Relaxed surfaces of Zn8LiS3Se7In (P2/m)

Miller indices refer to the conventional cell with roughly a = 6.9 Å, b = 4.0 Å, c = 32.7 Å, beta = 97.9°. A slab's termination, or an adsorbate's site, needn't be the most stable one. Unless it was free, the lattice is the bulk crystal's, which may come from another functional.

A (001) slab (2 In, 2 Li, 6 S, 14 Se and 16 Zn atoms), relaxed in r2SCAN+rVV10:
40
Lattice="3.9691 0 0 0 6.9067 0 0 0 43.776" pbc="T T F"
Se 1.985 3.328 7.139
S 0 0.094 7.412
In 0 4.657 8.107
Zn 1.985 1.064 8.168
Se 1.985 1.153 10.662
Se 0 4.588 10.759
Zn 0 2.249 11.526
Zn 1.985 5.803 11.535
Se 0 2.295 13.971
Se 1.985 5.757 13.975
Zn 0 0.002 14.804
Zn 1.985 3.455 14.784
Se 0 -0.001 17.245
Se 1.985 3.468 17.224
Zn 1.985 1.174 18.042
Zn 0 4.608 18.08
S 1.985 1.158 20.368
S 0 4.529 20.412
Zn 0 2.284 20.862
Li 1.985 5.719 20.854
Li 1.985 1.188 22.922
Zn 0 4.622 22.914
S 0 2.378 23.364
S 1.985 5.749 23.408
Zn 0 2.298 25.696
Zn 1.985 5.733 25.734
Se 0 0.001 26.531
Se 1.985 3.439 26.552
Zn 1.985 3.452 28.992
Zn 0 6.904 28.972
Se 1.985 1.149 29.801
Se 0 4.611 29.805
Zn 1.985 1.104 32.241
Zn 0 4.658 32.25
Se 0 2.319 33.017
Se 1.985 5.753 33.114
Zn 1.985 5.843 35.608
In 0 2.249 35.669
S 0 6.813 36.364
Se 1.985 3.578 36.637

A (001) slab (4 In, 4 Li, 12 S, 28 Se and 32 Zn atoms), relaxed in r2SCAN+rVV10 with the first 40 atoms held:
80
Lattice="3.9691 0 0 0 6.9067 0 0 0 76.1472" pbc="T T F"
Li 1.985 1.189 22.924
Zn 0 4.623 22.913
S 0 2.379 23.365
S 1.985 5.749 23.407
Zn 0 2.302 25.696
Zn 1.985 5.735 25.731
Se 0 0.002 26.528
Se 1.985 3.442 26.552
Zn 0 0 28.969
Zn 1.985 3.457 28.992
Se 1.985 1.152 29.795
Se 0 4.615 29.807
Zn 1.985 1.11 32.233
Zn 0 4.663 32.252
Se 0 2.32 33.01
Se 1.985 5.762 33.114
Zn 1.985 5.85 35.607
In 0 2.249 35.663
S 0 6.819 36.37
Se 1.985 3.581 36.606
Se 1.985 5.762 39.541
S 0 2.524 39.777
In 0 0.187 40.484
Zn 1.985 3.493 40.541
Se 1.985 3.581 43.033
Se 0 0.116 43.137
Zn 1.985 1.327 43.914
Zn 0 4.68 43.895
Se 0 4.728 46.34
Se 1.985 1.284 46.352
Zn 0 2.436 47.178
Zn 1.985 5.886 47.155
Se 0 2.434 49.619
Se 1.985 5.901 49.595
Zn 1.985 3.608 50.416
Zn 0 0.135 50.451
S 1.985 3.594 52.741
S 0 0.057 52.782
Li 1.985 1.248 53.224
Zn 0 4.72 53.234
Se 1.985 3.328 7.139
S 0 0.094 7.412
In 0 4.657 8.107
Zn 1.985 1.064 8.168
Se 1.985 1.153 10.662
Se 0 4.588 10.759
Zn 0 2.249 11.526
Zn 1.985 5.803 11.535
Se 0 2.295 13.971
Se 1.985 5.757 13.975
Zn 0 0.002 14.804
Zn 1.985 3.455 14.784
Se 0 -0.001 17.245
Se 1.985 3.468 17.224
Zn 1.985 1.174 18.042
Zn 0 4.608 18.08
S 1.985 1.158 20.368
S 0 4.529 20.412
Zn 0 2.284 20.862
Li 1.985 5.719 20.854
Zn 0 0.152 55.285
Li 1.985 3.624 55.293
S 0 4.814 55.736
S 1.985 1.278 55.78
Zn 1.985 1.262 58.105
Zn 0 4.735 58.067
Se 0 2.437 58.902
Se 1.985 5.875 58.923
Zn 0 2.434 61.344
Zn 1.985 5.888 61.363
Se 0 0.141 62.176
Se 1.985 3.585 62.173
Zn 0 0.187 64.621
Zn 1.985 3.54 64.612
Se 0 4.755 65.388
Se 1.985 1.283 65.485
Zn 1.985 1.372 67.979
In 0 4.686 68.041
S 0 2.342 68.735
Se 1.985 6.015 69.008
